Relaxed crystal structures

Na2Co2GeO6 (C2/m), relaxed in r2SCAN:
{"group": "C2/m", "cell": {"a": 4.922, "b": 8.552, "c": 5.641, "beta": 107.89}, "sites": [["Ge", "2a", 0, 0, 0], ["Co", "4g", 0, 0.3337, 0], ["Na", "4h", 0, 0.1707, 0.5], ["O", "8j", 0.2292, 0.1673, 0.1844], ["O", "4i", 0.7366, 0, 0.1847]]}

NaCoGe2O6 (C2/m), relaxed in r2SCAN:
{"group": "C2/m", "cell": {"a": 4.908, "b": 8.532, "c": 5.981, "beta": 109.56}, "sites": [["Co", "2a", 0, 0, 0], ["Ge", "4g", 0, 0.3331, 0], ["Na", "2d", 0, 0.5, 0.5], ["O", "8j", 0.2391, 0.1661, 0.1736], ["O", "4i", 0.7347, 0, 0.1759]]}

NaCoGeO4 (P2/m), relaxed in r2SCAN:
{"group": "P2/m", "cell": {"a": 4.869, "b": 2.867, "c": 5.87, "beta": 109.99}, "sites": [["Co", "1a", 0, 0, 0], ["Ge", "1e", 0.5, 0.5, 0], ["Na", "1g", 0.5, 0, 0.5], ["O", "2m", 0.7372, 0, 0.1815], ["O", "2n", 0.2433, 0.5, 0.178]]}

NaCoGeO4 (P21/m), relaxed in r2SCAN:
{"group": "P2_1/m", "cell": {"a": 4.894, "b": 5.683, "c": 5.76, "beta": 105.07}, "sites": [["Na", "2e", 0.3237, 0.25, 0.5014], ["Co", "2e", 0.5032, 0.25, 0.0054], ["Ge", "2a", 0, 0, 0], ["O", "2e", 0.1163, 0.25, 0.8239], ["O", "2e", 0.895, 0.25, 0.1815], ["O", "4f", 0.3845, 0.5019, 0.1775]]}

NaCoGe2O6 (Cm), relaxed in r2SCAN:
{"group": "Cm", "cell": {"a": 4.914, "b": 8.524, "c": 5.836, "beta": 104.16}, "sites": [["Co", "2a", 0, 0, 0], ["Ge", "4b", 0.0032, 0.3332, 0.0076], ["Na", "2a", 0.1505, 0, 0.5043], ["O", "2a", 0.3818, 0, 0.1793], ["O", "4b", 0.8868, 0.1654, 0.1779], ["O", "2a", 0.611, 0, 0.8311], ["O", "4b", 0.1211, 0.1671, 0.8317]]}

NaRhGeO4 (P21/m), relaxed in r2SCAN:
{"group": "P2_1/m", "cell": {"a": 5.159, "b": 5.874, "c": 5.815, "beta": 106.08}, "sites": [["Na", "2e", 0.315, 0.25, 0.5011], ["Rh", "2e", 0.5041, 0.25, 0.007], ["Ge", "2a", 0, 0, 0], ["O", "2e", 0.1061, 0.25, 0.8238], ["O", "2e", 0.9088, 0.25, 0.1813], ["O", "4f", 0.3674, 0.5027, 0.183]]}

Na3Co3Ge4O14 (Cm), relaxed in r2SCAN:
{"group": "Cm", "cell": {"a": 4.901, "b": 19.881, "c": 5.795, "beta": 104.9}, "sites": [["Co", "2a", 0.003, 0, 0.005], ["Co", "4b", 0.9969, 0.1422, 0.9943], ["Ge", "4b", 0.0009, 0.2857, 0.0026], ["Ge", "4b", -0.0003, 0.4287, -0.0008], ["Na", "2a", 0.8247, 0, 0.5011], ["Na", "4b", 0.1685, 0.1498, 0.4986], ["O", "2a", 0.3943, 0, 0.1796], ["O", "4b", 0.3825, 0.143, 0.1752], ["O", "4b", 0.3868, 0.2863, 0.1745], ["O", "4b", 0.3837, 0.4281, 0.1758], ["O", "2a", 0.6173, 0, 0.8243], ["O", "4b", 0.6053, 0.1431, 0.8214], ["O", "4b", 0.6157, 0.2855, 0.8244], ["O", "4b", 0.6159, 0.4292, 0.8234]]}

NaCoGe2O6 (P-31m), relaxed in r2SCAN:
{"group": "P-31m", "cell": {"a": 4.918, "c": 5.631}, "sites": [["Co", "1a", 0, 0, 0], ["Ge", "2c", "1/3", "2/3", 0], ["Na", "1b", 0, 0, 0.5], ["O", "6k", 0.3328, 0, 0.1742]]}

NaCoMnGeO6 (P312), relaxed in r2SCAN:
{"group": "P312", "cell": {"a": 4.903, "c": 5.639}, "sites": [["Co", "1a", 0, 0, 0], ["Na", "1b", 0, 0, 0.5], ["Ge", "1c", "1/3", "2/3", 0], ["Mn", "1e", "2/3", "1/3", 0], ["O", "6l", 0.333, -0.0007, 0.1742]]}
